Relaxed structures: Pa-3 PtP2(110) on I-42d CuGaS2(101)

2 cells of PtP2(110) on 3 of CuGaS2(101), with [1-11] along [1-3-1]; the film is strained by +2.7% and −1.5% in the plane and +0.1% along its normal. The learned potential PET-MAD placed the film on the substrate, for up to three pairs of terminations. DFT then relaxed up to 6 Å on each side of the interface, with the rest of the substrate held and the rest of the film rigid, and the same atoms of each slab alone.

The interface (30 Cu, 30 Ga, 88 P, 44 Pt and 60 S atoms), relaxed in r2SCAN+rVV10:
252
Lattice="7.9583 5.8653 0 -7.9583 5.8653 0 0 0 60.48" pbc="T T F"
S -6.631 5.031 7.455
S -1.326 5.031 7.455
S 3.98 5.031 7.455
S 1.266 2.735 8.442
S -1.387 8.601 8.442
S 3.919 8.601 8.442
Ga -5.686 6.636 8.58
Ga -0.381 6.636 8.58
Ga 4.925 6.636 8.58
Ga -2.661 4.394 9.134
Ga 2.645 4.394 9.134
Ga -0.008 10.259 9.134
S -3.904 6.236 9.863
S 1.401 6.236 9.863
S 6.707 6.236 9.863
Cu 0.099 2.175 10.323
Cu -2.554 8.04 10.323
Cu 2.752 8.04 10.323
S -1.339 3.873 10.965
S 3.967 3.873 10.965
S 1.314 9.738 10.965
Cu -5.339 5.646 11.546
Cu -0.033 5.646 11.546
Cu 5.272 5.646 11.546
S 1.327 1.569 12.157
S -1.326 7.435 12.157
S 3.98 7.435 12.157
Ga -2.653 3.332 12.747
Ga 2.653 3.332 12.747
Ga 0 9.197 12.747
S -3.982 5.098 13.338
S 1.324 5.098 13.338
S 6.629 5.098 13.338
Ga 0 0.999 13.93
Ga -2.653 6.865 13.93
Ga 2.653 6.865 13.93
S -1.326 2.767 14.523
S -3.979 8.632 14.523
S 1.326 8.632 14.523
Cu -5.306 4.532 15.113
Cu 0 4.532 15.113
Cu 5.306 4.532 15.113
S -6.629 6.298 15.704
S -1.324 6.298 15.704
S 3.982 6.298 15.704
Cu -2.653 2.199 16.296
Cu 2.653 2.199 16.296
Cu 0 8.065 16.296
S -3.979 3.964 16.885
S 1.326 3.964 16.885
S -1.326 9.83 16.885
Ga -2.653 5.732 17.479
Ga 2.653 5.732 17.479
Ga 0 11.597 17.479
S -1.329 1.633 18.07
S -3.982 7.498 18.07
S 1.324 7.498 18.07
Ga 0 3.399 18.662
Ga -2.653 9.264 18.662
Ga 2.653 9.264 18.662
S -6.632 5.166 19.255
S -1.326 5.166 19.255
S 3.979 5.166 19.255
Cu -5.306 6.931 19.845
Cu 0 6.932 19.845
Cu 5.306 6.931 19.845
S 1.329 2.832 20.436
S -1.324 8.698 20.436
S 3.982 8.698 20.436
Cu -2.653 4.599 21.027
Cu 2.653 4.599 21.027
Cu 0 10.464 21.027
S -3.979 6.364 21.617
S 1.326 6.364 21.617
S 6.632 6.364 21.617
Ga 0 2.266 22.211
Ga -2.653 8.131 22.211
Ga 2.653 8.131 22.211
S -1.329 4.032 22.802
S 3.977 4.032 22.802
S 1.324 9.898 22.802
Ga -5.306 5.798 23.393
Ga 0 5.798 23.393
Ga 5.306 5.799 23.393
S 1.326 1.701 23.987
S -1.326 7.566 23.987
S 3.979 7.566 23.987
Cu -2.653 3.466 24.576
Cu 2.653 3.466 24.576
Cu 0 9.331 24.576
S 6.665 5.236 25.144
S 1.333 5.229 25.17
S -3.983 5.269 25.151
Cu 0.061 1.108 25.813
Cu -2.609 7.007 25.824
Cu 2.676 6.976 25.757
S -1.273 2.906 26.296
S 1.321 8.732 26.278
S -4.013 8.735 26.384
Ga -5.463 4.735 26.812
Ga 5.364 4.603 26.903
Ga 0.032 4.667 26.969
S 4.021 6.35 27.485
S -1.23 6.48 27.607
S -6.735 6.427 27.71
Ga -2.654 2.294 28.006
Ga 2.615 2.332 28.219
Ga 0.228 8.183 28.217
S -3.95 4.122 28.346
S -1.166 10.007 28.682
S 1.282 4.132 28.818
Cu -2.567 5.77 29.275
Cu 2.942 5.7 29.421
Cu 7.665 5.994 29.785
S 1.765 7.725 29.808
Cu -2.89 9.217 29.752
S -1.571 2.029 29.949
S -4.085 7.347 29.956
Cu -4.874 3.772 30.386
Cu -0.688 4.281 30.386
P -2.885 4.589 31.191
P 3.999 4.686 31.208
P 0.216 5.744 31.974
P -7.69 5.857 31.956
Pt -2.929 2.367 32.101
Pt 0.914 8.035 32.131
P 1.877 10.255 32.15
P 1.987 4.41 32.235
Pt -3.177 8.212 32.15
Pt 1.088 2.201 32.259
P 4.899 5.934 32.837
P -2.974 5.909 32.935
P -1.059 8.8 33.079
P -0.912 2.954 33.168
Pt 6.958 5.177 33.988
P 2.107 7.464 34.05
Pt -4.931 5.155 34.116
Pt -0.932 5.19 34.081
P -5.75 7.417 34.116
P 3.88 8.761 34.063
P 3.882 2.939 34.179
Pt 2.998 5.22 34.198
P -0.978 1.593 34.914
P -0.986 7.498 34.908
P 0.992 10.407 35.215
P 1.013 4.534 35.268
Pt -2.949 2.269 36.102
Pt 1.014 2.257 36.109
P -2.07 4.55 36.101
P 5.885 4.554 36.082
P -3.815 5.846 36.126
P 4.147 5.877 36.144
Pt -2.946 8.128 36.126
Pt 1.008 8.147 36.091
P -6.942 5.856 36.989
P 1.017 5.856 36.989
P 3.013 2.924 37.258
P 3.013 8.79 37.258
P -1.846 1.623 38.135
P -0.098 2.92 38.133
Pt -4.95 5.206 38.133
Pt -0.974 5.205 38.132
Pt 3.009 5.206 38.133
Pt 6.984 5.205 38.132
P -1.846 7.489 38.135
P -0.098 8.786 38.133
P -4.952 7.485 39.01
P 3.006 7.485 39.01
P -2.961 4.552 39.282
P 4.997 4.552 39.282
Pt -2.959 2.273 40.157
Pt 1.019 2.27 40.156
P -6.07 4.551 40.153
P 1.888 4.551 40.153
P -7.813 5.856 40.155
P 0.145 5.856 40.155
Pt -2.959 8.139 40.157
Pt 1.019 8.135 40.156
P -2.962 5.856 41.034
P 4.996 5.856 41.034
P -0.967 2.924 41.304
P -0.967 8.79 41.304
P 2.134 1.623 42.18
P 3.881 2.92 42.178
Pt -4.953 5.205 42.178
Pt -0.97 5.206 42.179
Pt 3.005 5.205 42.178
Pt 6.988 5.206 42.179
P 2.134 7.489 42.18
P 3.881 8.786 42.178
P -0.973 1.619 43.056
P -0.973 7.485 43.056
P 1.018 4.552 43.328
P 1.018 10.417 43.328
Pt -2.96 2.27 44.202
Pt 1.02 2.273 44.203
P -2.091 4.551 44.199
P 5.867 4.551 44.199
P -3.834 5.856 44.201
P 4.124 5.856 44.201
Pt -2.96 8.135 44.202
Pt 1.02 8.139 44.203
P -6.942 5.856 45.08
P 1.017 5.856 45.08
P 3.013 2.924 45.349
P 3.013 8.79 45.349
P -1.846 1.623 46.226
P -0.098 2.92 46.224
Pt -4.95 5.206 46.225
Pt -0.974 5.205 46.224
Pt 3.009 5.206 46.225
Pt 6.984 5.205 46.224
P -1.846 7.489 46.226
P -0.098 8.786 46.224
P -4.952 7.485 47.101
P 3.006 7.485 47.101
P -2.961 4.552 47.374
P 4.997 4.552 47.374
Pt 0.997 2.271 48.235
P -6.115 4.539 48.2
P 1.844 4.539 48.2
Pt 0.997 8.137 48.235
Pt -2.946 2.273 48.263
P -7.849 5.848 48.277
P 0.109 5.848 48.277
Pt -2.946 8.138 48.263
P -2.929 5.856 49.125
P 5.03 5.856 49.125
P -0.959 2.915 49.496
P -0.959 8.78 49.496
Pt -4.962 5.194 50.13
Pt 2.996 5.194 50.13
P -5.784 7.456 50.148
P 2.174 7.456 50.148
P 3.837 2.969 50.221
P 3.837 8.835 50.221
Pt -0.987 5.222 50.38
Pt 6.971 5.222 50.38
P -0.916 1.614 51.314
P -0.916 7.48 51.314
P 1.094 4.523 51.528
P 1.094 10.389 51.528
Pt 1.25 2.171 52.131
Pt -3.035 2.316 52.096
Pt 1.25 8.036 52.131
Pt -3.035 8.181 52.096
P -3.947 5.97 52.166
P 4.012 5.97 52.166
P -2.258 4.504 52.38
P 5.7 4.504 52.38
P -6.048 5.961 53.087
P 1.91 5.961 53.087

The strained slab of Pa-3 PtP2(110) alone (88 P and 44 Pt atoms), relaxed in r2SCAN+rVV10:
132
Lattice="7.9583 5.8653 0 -7.9583 5.8653 0 0 0 35.84" pbc="T T F"
P -3.81 4.501 6.985
P 4.148 4.501 6.984
P -7.68 5.96 7.683
P 0.278 5.96 7.683
P -5.956 4.49 7.902
P 2.002 4.49 7.902
Pt 1.067 2.266 7.997
Pt -3.184 2.404 7.981
Pt 1.066 8.131 7.997
Pt -3.184 8.27 7.981
P -3.054 5.897 8.591
P 4.904 5.897 8.591
P -1.031 2.989 8.782
P -1.031 8.855 8.783
Pt -0.972 5.213 9.723
Pt 6.987 5.213 9.723
P 2.142 1.587 9.853
P 3.812 2.962 9.941
Pt -4.967 5.222 9.941
Pt 2.992 5.222 9.941
P 2.142 7.452 9.853
P 3.812 8.827 9.94
P -1.002 1.652 10.597
P -1.002 7.518 10.597
P 0.965 4.571 10.975
P 0.965 10.436 10.975
Pt 0.976 2.297 11.835
P -2.077 4.581 11.814
P 5.881 4.582 11.814
Pt 0.976 8.162 11.835
Pt -2.962 2.293 11.855
P -3.82 5.888 11.889
P 4.138 5.888 11.889
Pt -2.962 8.158 11.855
P -6.965 5.881 12.729
P 0.993 5.881 12.729
P 2.989 2.949 12.998
P 2.989 8.814 12.998
P -1.869 1.648 13.875
P -0.121 2.945 13.873
Pt -4.973 5.23 13.874
Pt -0.998 5.229 13.873
Pt 2.985 5.23 13.874
Pt 6.961 5.229 13.873
P -1.869 7.513 13.875
P -0.121 8.81 13.873
P -4.975 7.509 14.75
P 2.983 7.509 14.75
P -2.985 4.577 15.023
P 4.973 4.577 15.023
Pt -2.982 2.298 15.898
Pt 0.996 2.294 15.896
P -6.094 4.576 15.894
P 1.865 4.576 15.894
P -7.836 5.88 15.896
P 0.122 5.88 15.896
Pt -2.982 8.163 15.898
Pt 0.996 8.159 15.896
P -2.986 5.881 16.775
P 4.973 5.881 16.775
P -0.99 2.949 17.044
P -0.99 8.814 17.044
P 2.11 1.648 17.921
P 3.858 2.945 17.919
Pt -4.977 5.229 17.919
Pt -0.994 5.23 17.92
Pt 2.982 5.229 17.919
Pt 6.965 5.23 17.92
P 2.11 7.513 17.921
P 3.858 8.81 17.919
P -0.996 1.644 18.796
P -0.996 7.509 18.796
P 0.994 4.577 19.068
P 0.994 10.442 19.068
Pt -2.983 2.294 19.942
Pt 0.997 2.298 19.944
P -2.115 4.576 19.94
P 5.844 4.576 19.94
P -3.857 5.88 19.941
P 4.101 5.88 19.941
Pt -2.983 8.159 19.942
Pt 0.997 8.163 19.944
P -6.965 5.881 20.821
P 0.993 5.881 20.821
P 2.989 2.949 21.09
P 2.989 8.814 21.09
P -1.869 1.648 21.967
P -0.121 2.945 21.965
Pt -4.973 5.23 21.965
Pt -0.998 5.229 21.964
Pt 2.985 5.23 21.965
Pt 6.961 5.229 21.964
P -1.869 7.513 21.967
P -0.121 8.81 21.965
P -4.975 7.509 22.842
P 2.983 7.509 22.842
P -2.985 4.577 23.114
P 4.973 4.577 23.114
P -6.138 4.564 23.941
P 1.82 4.564 23.941
Pt -2.97 2.297 24.004
Pt 0.973 2.296 23.976
P -7.872 5.872 24.017
P 0.086 5.872 24.017
Pt -2.97 8.163 24.004
Pt 0.973 8.161 23.976
P -2.952 5.88 24.865
P 5.006 5.88 24.865
P -0.982 2.94 25.236
P -0.982 8.805 25.236
P 2.151 1.615 25.889
Pt -4.986 5.219 25.87
Pt 2.973 5.219 25.87
P 2.151 7.48 25.889
P 3.814 2.994 25.962
P 3.814 8.859 25.962
Pt -1.01 5.246 26.12
Pt 6.948 5.246 26.12
P -0.94 1.639 27.054
P -0.94 7.504 27.054
P 1.071 4.548 27.269
P 1.071 10.413 27.269
Pt -3.058 2.34 27.836
Pt -3.058 8.205 27.836
Pt 1.227 2.195 27.872
P -3.97 5.995 27.907
P 3.988 5.995 27.907
Pt 1.227 8.061 27.872
P -2.282 4.529 28.12
P 5.677 4.529 28.12
P -6.071 5.985 28.828
P 1.887 5.985 28.828

The interface (30 Cu, 30 Ga, 88 P, 44 Pt and 60 S atoms), relaxed in r2SCAN+rVV10:
252
Lattice="7.9583 5.8653 0 -7.9583 5.8653 0 0 0 60.48" pbc="T T F"
S -1.647 1.563 7.398
S -4.299 7.428 7.398
S 1.006 7.428 7.398
Cu -0.073 0.267 7.952
Cu -2.726 6.132 7.952
Cu 2.58 6.132 7.952
Cu -0.305 2.854 8.604
Cu -2.958 8.719 8.604
Cu 2.348 8.719 8.604
S -6.537 4.95 8.904
S -1.231 4.95 8.904
S 4.074 4.95 8.904
Ga -5.22 6.821 9.355
Ga 0.085 6.821 9.355
Ga 5.391 6.821 9.355
S 1.361 2.685 10.061
S -1.292 8.55 10.061
S 4.013 8.55 10.061
Ga -2.66 4.486 10.65
Ga 2.645 4.486 10.65
Ga -0.008 10.351 10.65
S -3.987 6.245 11.235
S 1.318 6.245 11.235
S 6.624 6.245 11.235
Cu 0.001 2.138 11.812
Cu -2.652 8.004 11.812
Cu 2.654 8.004 11.812
S -1.324 3.899 12.411
S 3.982 3.899 12.411
S 1.329 9.764 12.411
Cu -5.306 5.665 13.003
Cu 0 5.665 13.003
Cu 5.306 5.665 13.003
S 1.326 1.565 13.592
S -1.326 7.43 13.592
S 3.979 7.43 13.592
Ga -2.653 3.332 14.186
Ga 2.653 3.332 14.186
Ga 0 9.197 14.186
S -3.982 5.098 14.777
S 1.324 5.098 14.777
S 6.629 5.098 14.777
Ga 0 0.999 15.369
Ga -2.653 6.865 15.369
Ga 2.653 6.865 15.369
S -1.326 2.767 15.962
S -3.979 8.632 15.962
S 1.326 8.632 15.962
Cu -5.306 4.532 16.552
Cu 0 4.532 16.552
Cu 5.306 4.532 16.552
S -6.629 6.298 17.143
S -1.324 6.298 17.143
S 3.982 6.298 17.143
Cu -2.653 2.199 17.735
Cu 2.653 2.199 17.735
Cu 0 8.065 17.735
S -3.979 3.964 18.324
S 1.326 3.964 18.324
S -1.326 9.83 18.324
Ga -2.653 5.732 18.918
Ga 2.653 5.732 18.918
Ga 0 11.597 18.918
S -1.329 1.633 19.509
S -3.982 7.498 19.509
S 1.324 7.498 19.509
Ga 0 3.399 20.101
Ga -2.653 9.264 20.101
Ga 2.653 9.264 20.101
S -6.632 5.166 20.694
S -1.326 5.166 20.694
S 3.979 5.166 20.694
Cu -5.306 6.931 21.284
Cu 0 6.932 21.284
Cu 5.306 6.931 21.284
S 1.329 2.832 21.875
S -1.324 8.698 21.875
S 3.982 8.698 21.875
Cu -2.653 4.599 22.467
Cu 2.653 4.599 22.467
Cu 0 10.464 22.467
S -3.979 6.364 23.056
S 1.326 6.364 23.056
S 6.632 6.364 23.056
Ga 0 2.266 23.649
Ga -2.653 8.131 23.649
Ga 2.653 8.131 23.649
S -1.329 4.032 24.241
S 3.977 4.032 24.241
S 1.324 9.898 24.241
Ga -5.3 5.785 24.831
Ga -0.012 5.81 24.821
Ga 5.334 5.779 24.875
S 1.332 1.676 25.439
S -1.309 7.619 25.382
S 3.995 7.572 25.416
Cu -2.63 3.467 26.039
Cu 2.699 3.423 26.06
Cu 0.137 9.285 26.139
S 1.359 5.218 26.508
S -3.981 5.232 26.578
S 6.657 5.17 26.661
Cu -2.838 7.109 27.065
Cu 2.494 7.141 27.112
Cu 0.103 1.026 27.287
S -1.202 2.854 27.728
S 3.884 2.896 27.937
S 1.294 8.805 28.003
Ga 0.001 4.733 28.326
Ga -5.346 4.68 28.388
Ga 5.221 4.686 28.413
S -1.131 6.642 28.442
S 3.859 6.459 28.804
S -6.631 6.392 29.16
Ga -2.705 2.267 29.322
S -3.59 4.279 29.875
S 1.567 4.551 29.893
Ga 2.613 2.265 29.961
Ga -1.313 7.676 30.374
S -1.453 10.041 30.356
P -3.406 7.182 31.2
P 5.662 7.154 31.422
P 1.701 8.518 32.008
P 1.476 2.595 32.128
Pt 0.763 4.801 32.17
Pt 4.935 4.941 32.164
Pt -3.274 4.964 32.152
P 0.022 7.117 32.154
Pt 0.713 10.698 32.224
P -0.21 1.175 32.27
P -3.264 8.501 32.937
P -3.12 2.682 32.954
P 2.869 5.563 33.148
P -5.275 5.554 33.218
P -0.368 4.262 34.117
P -2.137 5.559 34.113
Pt -5.272 7.819 34.132
Pt -1.24 7.802 34.121
Pt 2.788 7.816 34.079
P -0.384 10.053 34.136
P 5.871 5.547 34.217
Pt -1.219 1.976 34.261
P -5.206 4.219 34.979
P 2.754 4.254 34.966
P 0.759 1.288 35.327
P 0.78 7.177 35.254
Pt 0.762 4.908 36.141
P -4.11 7.175 36.145
P -2.367 2.632 36.206
Pt -3.235 4.901 36.157
Pt 4.734 4.873 36.175
P 3.862 7.168 36.153
P -2.356 8.463 36.153
Pt 0.763 10.744 36.159
P 0.762 2.611 37.04
P 0.762 8.477 37.04
P -1.234 5.545 37.309
P 6.724 5.545 37.309
Pt -1.23 1.961 38.185
P -4.334 4.244 38.186
P 3.624 4.244 38.186
P -6.082 5.541 38.184
P 1.876 5.541 38.184
Pt -5.206 7.825 38.183
Pt -1.23 7.826 38.185
Pt 2.753 7.825 38.183
P -1.228 4.24 39.061
P -1.228 10.105 39.061
P -3.218 7.173 39.333
P 4.74 7.173 39.333
P -0.11 1.306 40.205
P 1.633 2.611 40.206
Pt -3.221 4.894 40.209
Pt 0.759 4.89 40.207
Pt 4.737 4.894 40.209
P -0.109 7.172 40.205
P 1.633 8.476 40.206
Pt 0.76 10.755 40.207
P -3.217 2.611 41.086
P -3.217 8.477 41.086
P -5.213 5.545 41.355
P 2.745 5.545 41.355
Pt -1.226 1.96 42.229
P -0.355 4.244 42.232
P -2.103 5.541 42.23
P 5.856 5.541 42.23
Pt -5.209 7.826 42.23
Pt -1.226 7.825 42.229
Pt 2.749 7.826 42.23
P -0.355 10.109 42.232
P -5.207 4.24 43.107
P 2.751 4.24 43.107
P 0.761 1.307 43.379
P 0.761 7.173 43.379
P -2.346 2.611 44.252
Pt -3.22 4.89 44.253
Pt 0.758 4.894 44.255
Pt 4.739 4.89 44.253
P -4.089 7.172 44.25
P 3.87 7.172 44.25
P -2.346 8.476 44.252
Pt 0.758 10.759 44.255
P 0.762 2.611 45.131
P 0.762 8.477 45.131
P -1.234 5.545 45.401
P 6.724 5.545 45.401
Pt -1.23 1.961 46.276
P -4.334 4.244 46.277
P 3.624 4.244 46.277
P -6.082 5.541 46.275
P 1.876 5.541 46.275
Pt -5.206 7.825 46.275
Pt -1.23 7.826 46.276
Pt 2.753 7.825 46.275
P -1.228 4.24 47.153
P -1.228 10.105 47.153
P -3.218 7.173 47.425
P 4.74 7.173 47.425
P -0.065 1.295 48.252
P 1.669 2.603 48.328
Pt -3.233 4.893 48.314
Pt 0.782 4.892 48.286
Pt 4.725 4.893 48.314
P -0.065 7.16 48.252
P 1.669 8.468 48.328
Pt 0.782 10.757 48.286
P -3.251 2.611 49.176
P -3.251 8.476 49.176
P -5.221 5.536 49.547
P 2.737 5.536 49.547
Pt -1.218 1.95 50.181
P -0.396 4.211 50.2
Pt -1.218 7.815 50.181
P -0.396 10.076 50.2
P -2.059 5.59 50.272
P 5.9 5.59 50.272
Pt -5.193 7.842 50.431
Pt 2.766 7.842 50.431
P -5.263 4.235 51.365
P 2.695 4.235 51.365
P 0.685 1.278 51.579
P 0.685 7.144 51.579
Pt -3.145 4.936 52.147
Pt 4.814 4.936 52.147
P -2.233 2.725 52.218
Pt 0.529 4.791 52.182
P -2.233 8.591 52.218
Pt 0.529 10.657 52.182
P -3.922 7.125 52.431
P 4.037 7.125 52.431
P -0.132 2.716 53.138
P -0.132 8.581 53.138
